Relaxed structures: Fm-3m ZrN(100) on Pm-3m ScAl3(100)

8 cells of ZrN(100) on 5 of ScAl3(100), with [010] along [012]; the film is strained by −0.4% and −0.4% in the plane and +0.4% along its normal. The learned potential PET-MAD placed the film on the substrate, for up to three pairs of terminations. DFT then relaxed up to 6 Å on each side of the interface, with the rest of the substrate held and the rest of the film rigid, and the same atoms of each slab alone.

The interface (45 Al, 48 N, 15 Sc and 48 Zr atoms), relaxed in r2SCAN+rVV10:
156
Lattice="4.0794 8.1589 0 -8.1589 4.0794 0 0 0 38.4" pbc="T T F"
Sc 0 0.003 6.941
Al -2.04 2.045 6.919
Sc -4.08 4.083 6.941
Sc 0 4.083 6.941
Al -6.12 6.124 6.919
Al -2.04 6.124 6.919
Al 2.039 6.124 6.919
Sc -4.08 8.162 6.941
Sc 0 8.162 6.941
Al -2.04 10.204 6.919
Al -4.079 2.043 8.948
Al 0 2.043 8.948
Al -6.117 4.086 8.948
Al -2.038 4.086 8.948
Al 2.042 4.086 8.948
Al -4.079 6.122 8.948
Al 0 6.122 8.948
Al -2.038 8.165 8.948
Al 2.042 8.165 8.948
Al -4.079 10.202 8.948
Sc 0 0.001 11.022
Al -2.039 2.042 11.015
Sc -4.08 4.08 11.022
Sc 0 4.08 11.022
Al -6.118 6.121 11.015
Al -2.039 6.121 11.015
Al 2.041 6.121 11.015
Sc -4.08 8.16 11.022
Sc 0 8.16 11.022
Al -2.039 10.201 11.015
Al 0.01 2.035 13.078
Al -4.089 2.056 13.052
Al -6.113 4.09 13.078
Al -2.039 4.08 13.074
Al 2.035 4.071 13.077
Al -4.089 6.125 13.078
Al 0.011 6.105 13.051
Al -2.055 8.15 13.052
Al 2.056 8.17 13.051
Al -4.079 10.2 13.074
Sc 0.001 8.159 14.976
Sc -4.038 4.067 15.113
Sc -0.04 4.094 15.112
Sc -4.065 8.2 15.112
Sc -4.093 12.198 15.112
Al -2.028 2.021 15.16
Al -6.119 6.12 15.184
Al -2.05 6.139 15.16
Al 2.021 6.109 15.16
Al -2.019 10.211 15.16
Al 0.031 6.209 17.134
Al -1.949 8.13 17.132
Al 1.952 8.191 17.135
Al -0.029 10.11 17.134
Al 0.015 1.961 17.164
Al -6.04 4.095 17.166
Al 1.961 4.066 17.165
Al -4.094 6.199 17.166
Al -2.038 4.077 17.585
Al -4.078 10.197 17.585
Zr -3.003 1.975 19.835
Zr 0.064 3.087 19.811
Zr -7.17 4.136 19.811
N -2.038 4.074 19.831
Zr -4.14 5.062 19.809
Zr -1.072 6.173 19.836
Zr 1.982 7.08 19.835
Zr -5.065 8.091 19.809
Zr -1.978 9.227 19.837
N -4.077 10.193 19.831
N 0.002 8.154 20.047
N -1.018 0.987 20.063
N -5.07 3.053 20.063
N 0.994 5.095 20.063
N -6.117 6.114 20.08
N -3.056 7.161 20.063
N -0.001 3.051 22.148
N -7.134 4.071 22.148
N -4.074 5.097 22.148
N -5.1 8.157 22.148
Zr -1.014 1.012 22.229
N -3.051 2.029 22.16
Zr -5.094 3.058 22.229
Zr -2.038 4.074 22.215
Zr 1.02 5.09 22.229
Zr -6.117 6.114 22.24
N -1.023 6.119 22.16
Zr -3.061 7.136 22.229
N 2.037 7.128 22.16
Zr 0.002 8.153 22.231
N -2.032 9.179 22.16
Zr -4.077 10.193 22.216
N -1.018 1.014 24.534
Zr -3.057 2.034 24.534
N -5.097 3.054 24.534
Zr 0.002 3.054 24.534
Zr -7.137 4.074 24.534
N -2.037 4.074 24.534
Zr -4.077 5.094 24.534
N 1.022 5.094 24.534
N -6.117 6.114 24.534
Zr -1.018 6.114 24.534
N -3.057 7.134 24.534
Zr 2.042 7.134 24.534
Zr -5.097 8.153 24.534
N 0.002 8.153 24.534
Zr -2.037 9.173 24.534
N -4.077 10.193 24.534
Zr -1.018 1.014 26.832
N -3.057 2.034 26.832
Zr -5.097 3.054 26.832
N 0.002 3.054 26.832
N -7.137 4.074 26.832
Zr -2.037 4.074 26.832
N -4.077 5.094 26.832
Zr 1.022 5.094 26.832
Zr -6.117 6.114 26.832
N -1.018 6.114 26.832
Zr -3.057 7.134 26.832
N 2.042 7.134 26.832
N -5.097 8.153 26.832
Zr 0.002 8.153 26.832
N -2.037 9.173 26.832
Zr -4.077 10.193 26.832
N -1.017 1.014 29.143
Zr -3.058 2.033 29.111
N -5.096 3.054 29.143
Zr 0.001 3.053 29.111
Zr -7.138 4.073 29.111
N -2.037 4.074 29.143
Zr -4.078 5.093 29.111
N 1.023 5.093 29.143
N -6.116 6.113 29.143
Zr -1.018 6.113 29.111
N -3.056 7.133 29.143
Zr 2.041 7.132 29.111
Zr -5.098 8.152 29.111
N 0.003 8.153 29.143
Zr -2.038 9.172 29.111
N -4.076 10.193 29.143
Zr -1.017 1.015 31.299
Zr -5.096 3.055 31.299
Zr -2.037 4.075 31.299
Zr 1.023 5.095 31.299
Zr -6.116 6.115 31.299
Zr -3.056 7.135 31.299
Zr 0.003 8.154 31.299
Zr -4.076 10.194 31.299
N -3.054 2.036 31.506
N 0.005 3.056 31.506
N -7.134 4.076 31.506
N -4.074 5.096 31.506
N -1.015 6.116 31.506
N 2.045 7.135 31.506
N -5.094 8.155 31.506
N -2.035 9.175 31.506

The strained slab of Fm-3m ZrN(100) alone (48 N and 48 Zr atoms), relaxed in r2SCAN+rVV10:
96
Lattice="4.0794 8.1589 0 -8.1589 4.0794 0 0 0 25.6" pbc="T T F"
N -1.015 1.012 7.028
N -5.095 3.052 7.028
N -2.035 4.072 7.028
N 1.025 5.092 7.028
N -6.115 6.112 7.028
N -3.055 7.131 7.028
N 0.005 8.151 7.028
N -4.075 10.191 7.028
Zr -3.055 2.032 7.197
Zr 0.005 3.052 7.197
Zr -7.135 4.072 7.197
Zr -4.075 5.092 7.197
Zr -1.015 6.112 7.197
Zr 2.044 7.131 7.197
Zr -5.095 8.151 7.197
Zr -2.035 9.171 7.197
Zr -1.015 1.012 9.408
N -3.055 2.032 9.351
Zr -5.095 3.052 9.408
N 0.005 3.052 9.351
N -7.134 4.072 9.351
Zr -2.035 4.072 9.408
N -4.075 5.092 9.351
Zr 1.025 5.092 9.408
Zr -6.114 6.112 9.408
N -1.015 6.112 9.351
Zr -3.055 7.132 9.408
N 2.045 7.132 9.351
N -5.095 8.152 9.351
Zr 0.005 8.151 9.408
N -2.035 9.171 9.351
Zr -4.075 10.191 9.408
N -1.015 1.012 11.651
Zr -3.055 2.032 11.651
N -5.095 3.052 11.651
Zr 0.005 3.052 11.651
Zr -7.134 4.072 11.651
N -2.035 4.072 11.651
Zr -4.075 5.092 11.651
N 1.025 5.092 11.651
N -6.114 6.112 11.651
Zr -1.015 6.112 11.651
N -3.055 7.132 11.651
Zr 2.044 7.132 11.651
Zr -5.095 8.152 11.651
N 0.005 8.152 11.651
Zr -2.035 9.171 11.651
N -4.075 10.191 11.651
Zr -1.015 1.012 13.95
N -3.055 2.032 13.95
Zr -5.095 3.052 13.95
N 0.005 3.052 13.95
N -7.134 4.072 13.95
Zr -2.035 4.072 13.95
N -4.075 5.092 13.95
Zr 1.025 5.092 13.95
Zr -6.114 6.112 13.95
N -1.015 6.112 13.95
Zr -3.055 7.132 13.95
N 2.044 7.132 13.95
N -5.095 8.152 13.95
Zr 0.005 8.152 13.95
N -2.035 9.171 13.95
Zr -4.075 10.191 13.95
Zr -3.056 2.031 16.229
Zr 0.004 3.051 16.229
Zr -7.135 4.071 16.229
Zr -4.076 5.091 16.229
Zr -1.016 6.111 16.229
Zr 2.044 7.13 16.229
Zr -5.096 8.15 16.229
Zr -2.036 9.17 16.229
N -1.014 1.012 16.26
N -5.094 3.052 16.26
N -2.034 4.072 16.26
N 1.026 5.091 16.26
N -6.114 6.111 16.26
N -3.054 7.131 16.26
N 0.006 8.151 16.26
N -4.074 10.191 16.26
Zr -1.014 1.013 18.417
Zr -5.094 3.053 18.417
Zr -2.034 4.073 18.417
Zr 1.026 5.093 18.417
Zr -6.114 6.113 18.417
Zr -3.054 7.133 18.417
Zr 0.006 8.152 18.417
Zr -4.074 10.192 18.417
N -3.052 2.034 18.623
N 0.007 3.054 18.623
N -7.132 4.074 18.623
N -4.072 5.094 18.623
N -1.012 6.114 18.623
N 2.047 7.133 18.623
N -5.092 8.153 18.623
N -2.032 9.173 18.623

The interface (45 Al, 48 N, 15 Sc and 48 Zr atoms), relaxed in r2SCAN+rVV10:
156
Lattice="4.0794 8.1589 0 -8.1589 4.0794 0 0 0 38.4" pbc="T T F"
Al 0.001 2.037 6.947
Al -6.121 4.082 6.946
Al -2.042 4.082 6.946
Al 2.038 4.082 6.946
Al -4.079 6.117 6.947
Al 0.001 6.117 6.947
Al -2.042 8.161 6.946
Al 2.038 8.161 6.946
Al -4.079 10.196 6.947
Al 0.001 10.196 6.947
Al -2.041 2.041 8.988
Sc -4.081 4.078 9.047
Sc -0.002 4.078 9.047
Al -6.12 6.12 8.988
Al -2.041 6.12 8.988
Al 2.039 6.12 8.988
Sc -4.081 8.158 9.047
Sc -0.002 8.158 9.047
Sc 4.077 8.158 9.047
Al -2.041 10.2 8.988
Al -0.002 2.039 11.076
Al -6.119 4.08 11.076
Al -2.039 4.08 11.076
Al 2.04 4.08 11.076
Al -4.082 6.118 11.076
Al -0.002 6.118 11.076
Al -2.039 8.159 11.076
Al 2.04 8.159 11.076
Al -4.082 10.198 11.076
Al -0.002 10.198 11.076
Sc -0.006 0.025 13.106
Al -2.039 2.054 13.134
Sc -4.102 4.073 13.106
Sc 0.028 4.09 13.108
Al -6.117 6.12 13.096
Al -2.035 6.107 13.132
Al 2.056 6.122 13.132
Sc -4.068 8.134 13.108
Sc 0.003 8.16 13.108
Al -2.05 10.198 13.133
Al 0.016 2.107 15.179
Al -6.181 4.095 15.185
Al -2.037 4.088 15.159
Al -4.089 6.051 15.186
Al 0.065 6.148 15.189
Al -6.046 8.149 15.18
Al -2.005 8.1 15.186
Al 2.025 8.219 15.19
Al -4.072 10.203 15.158
Al -0.054 10.178 15.188
Al -2.073 2.222 17.064
Al -1.997 5.946 17.084
Al 2.228 6.159 17.078
Al -2.208 10.163 17.071
Sc -0.111 0.25 17.286
Sc -4.313 3.954 17.286
Sc 0.235 4.197 17.258
Sc -3.949 7.941 17.255
Sc 0.02 8.166 17.405
Al -6.089 6.139 18.055
Zr -2.981 2.078 19.895
Zr -0.993 6.119 19.909
Zr 2.106 7.132 19.906
N 0.046 8.18 19.869
Zr -2.012 9.226 19.898
N -0.927 0.958 20.036
Zr 0.01 2.99 20.031
N -4.968 3.125 20.032
Zr -6.997 4.059 20.022
N 0.991 5.078 20.048
Zr -3.986 5.214 20.015
N -3.053 7.238 20.044
Zr -5.141 8.222 20.024
N -1.985 4.099 20.146
N -4.028 10.221 20.147
N -6.071 6.141 20.163
N -2.999 2.048 22.223
N -0.975 6.154 22.223
N 2.078 7.153 22.225
Zr 0.049 8.183 22.24
N -1.975 9.208 22.222
Zr -0.987 1.002 22.318
Zr -5.009 3.064 22.315
N 0.052 3.068 22.267
N -7.075 4.1 22.263
Zr -1.99 4.101 22.332
N -4.027 5.133 22.26
Zr 1.035 5.138 22.322
Zr -6.065 6.138 22.337
Zr -2.991 7.198 22.319
N -5.061 8.181 22.264
Zr -4.025 10.219 22.332
N -0.968 1.041 24.615
Zr -3.008 2.061 24.615
N -5.047 3.081 24.615
Zr 0.052 3.081 24.615
Zr -7.087 4.101 24.615
N -1.988 4.101 24.615
Zr -4.027 5.121 24.615
N 1.072 5.121 24.615
N -6.067 6.141 24.615
Zr -0.968 6.141 24.615
N -3.008 7.16 24.615
Zr 2.092 7.16 24.615
Zr -5.047 8.18 24.615
N 0.052 8.18 24.615
Zr -1.988 9.2 24.615
N -4.027 10.22 24.615
Zr -0.968 1.041 26.913
N -3.008 2.061 26.913
Zr -5.047 3.081 26.913
N 0.052 3.081 26.913
N -7.087 4.101 26.913
Zr -1.988 4.101 26.913
N -4.027 5.121 26.913
Zr 1.072 5.121 26.913
Zr -6.067 6.141 26.913
N -0.968 6.141 26.913
Zr -3.008 7.16 26.913
N 2.092 7.16 26.913
N -5.047 8.18 26.913
Zr 0.052 8.18 26.913
N -1.988 9.2 26.913
Zr -4.027 10.22 26.913
N -0.967 1.041 29.224
Zr -3.009 2.06 29.192
N -5.046 3.081 29.224
Zr 0.051 3.08 29.192
Zr -7.088 4.1 29.192
N -1.987 4.1 29.224
Zr -4.028 5.12 29.192
N 1.073 5.12 29.224
N -6.066 6.14 29.224
Zr -0.969 6.139 29.192
N -3.007 7.16 29.224
Zr 2.091 7.159 29.192
Zr -5.048 8.179 29.192
N 0.053 8.18 29.224
Zr -1.989 9.199 29.192
N -4.027 10.22 29.224
Zr -0.967 1.042 31.381
Zr -5.046 3.082 31.381
Zr -1.987 4.102 31.381
Zr 1.073 5.122 31.381
Zr -6.066 6.141 31.381
Zr -3.007 7.161 31.381
Zr 0.053 8.181 31.381
Zr -4.027 10.221 31.381
N -3.005 2.063 31.587
N 0.055 3.083 31.587
N -7.084 4.103 31.587
N -4.025 5.123 31.587
N -0.965 6.143 31.587
N 2.094 7.162 31.587
N -5.045 8.182 31.587
N -1.985 9.202 31.587
